Relaxed point defects in AgCuO2 (R-3m)

Each is one defect in a periodic cell, named by the atoms that it adds and removes. Nearby atoms may have rearranged, and its site needn't be the most stable one. Unless it was free, the lattice is the bulk crystal's, which may come from another functional.

One O vacancy (Ag24Cu24O47, net moment 4 μB), relaxed in r2SCAN:
95
Lattice="-1.4812 0.8552 -12.3115 -10.3682 -4.2758 -12.3115 -1.4812 11.117 -12.3115" pbc="T T T"
O -11.85 3.426 -28.716
O -10.373 5.989 -28.687
O -8.892 8.549 -28.716
Cu -10.371 2.568 -27.705
Cu -11.855 5.14 -27.694
Cu -8.89 5.132 -27.692
Cu -10.379 7.697 -27.694
Cu -7.409 7.698 -27.705
O -11.852 1.708 -26.699
O -10.374 4.275 -26.678
O -11.86 6.848 -26.675
O -8.889 6.846 -26.678
O -7.405 9.409 -26.699
Ag -10.389 -0.864 -24.633
Ag -11.849 1.728 -24.637
Ag -10.371 4.306 -24.612
Ag -8.915 6.829 -24.612
Ag -7.421 9.398 -24.637
Ag -4.446 9.429 -24.633
O -10.394 -0.869 -22.573
O -8.89 1.717 -22.572
O -7.384 4.263 -22.565
O -5.932 6.84 -22.572
O -4.445 9.436 -22.573
O -10.352 4.364 -22.538
O -8.956 6.783 -22.538
Cu -10.374 0.873 -21.553
Cu -10.366 5.985 -21.568
Cu -5.944 8.548 -21.553
Cu -8.849 3.418 -21.527
Cu -7.384 5.954 -21.527
O -10.428 -2.652 -20.639
O -8.916 -0.021 -20.552
O -4.439 7.732 -20.552
O -2.917 10.357 -20.639
O -7.375 2.529 -20.548
O -10.359 2.594 -20.548
O -8.738 5.045 -20.451
O -5.878 5.122 -20.548
O -7.426 7.674 -20.548
Ag -10.38 -2.589 -18.525
Ag -8.904 -0.012 -18.482
Ag -5.962 -0.024 -18.461
Ag -7.39 2.548 -18.476
Ag -10.362 2.584 -18.476
Ag -5.902 5.126 -18.476
Ag -2.96 5.175 -18.461
Ag -7.419 7.682 -18.476
Ag -4.441 7.717 -18.482
Ag -2.948 10.284 -18.525
Ag -8.826 5.096 -18.426
O -10.364 -2.567 -16.432
O -8.888 0.003 -16.411
O -5.926 0.002 -16.404
O -7.41 2.57 -16.403
O -4.446 2.567 -16.436
O -5.93 5.133 -16.403
O -2.965 5.131 -16.404
O -4.446 7.696 -16.411
O -2.959 10.259 -16.432
Cu -10.37 -0.858 -15.404
Cu -7.408 -0.855 -15.396
Cu -5.924 1.714 -15.403
Cu -4.446 4.273 -15.403
Cu -2.964 6.843 -15.396
Cu -4.442 9.409 -15.404
O -8.893 -1.708 -14.384
O -7.406 0.858 -14.385
O -4.438 0.859 -14.397
O -5.921 3.419 -14.387
O -2.963 3.414 -14.397
O -4.446 5.985 -14.385
O -2.967 8.556 -14.384
Ag -4.434 0.848 -12.334
Ag -7.408 0.861 -12.321
Ag -5.913 3.414 -12.319
Ag -2.951 3.416 -12.334
Ag -4.45 5.985 -12.321
Ag -1.506 0.87 -12.158
O -5.95 -1.734 -10.263
O -4.43 0.835 -10.273
O -2.938 3.419 -10.273
O -1.473 6.02 -10.263
Cu -7.423 -2.577 -9.26
Cu -2.975 0.002 -9.257
Cu -4.421 2.553 -9.268
Cu -1.49 2.576 -9.257
Cu -1.48 7.717 -9.26
Cu -5.937 -0.022 -9.246
Cu -2.949 5.152 -9.246
O -2.921 1.686 -8.303
O -4.533 -0.912 -8.189
O -1.477 4.381 -8.189
Ag -2.949 1.703 -6.208
Cu -1.476 0.852 -3.101
